Relaxed crystal structures

Ca2TiO4 (P21/c), relaxed in r2SCAN:
{"group": "P2_1/c", "cell": {"a": 6.508, "b": 5.421, "c": 5.37, "beta": 113.63}, "sites": [["Ti", "2a", 0, 0, 0], ["Ca", "4e", 0.2972, 0.5142, 0.1671], ["O", "4e", 0.0333, 0.2104, 0.3063], ["O", "4e", 0.3267, -0.0523, 0.1474]]}
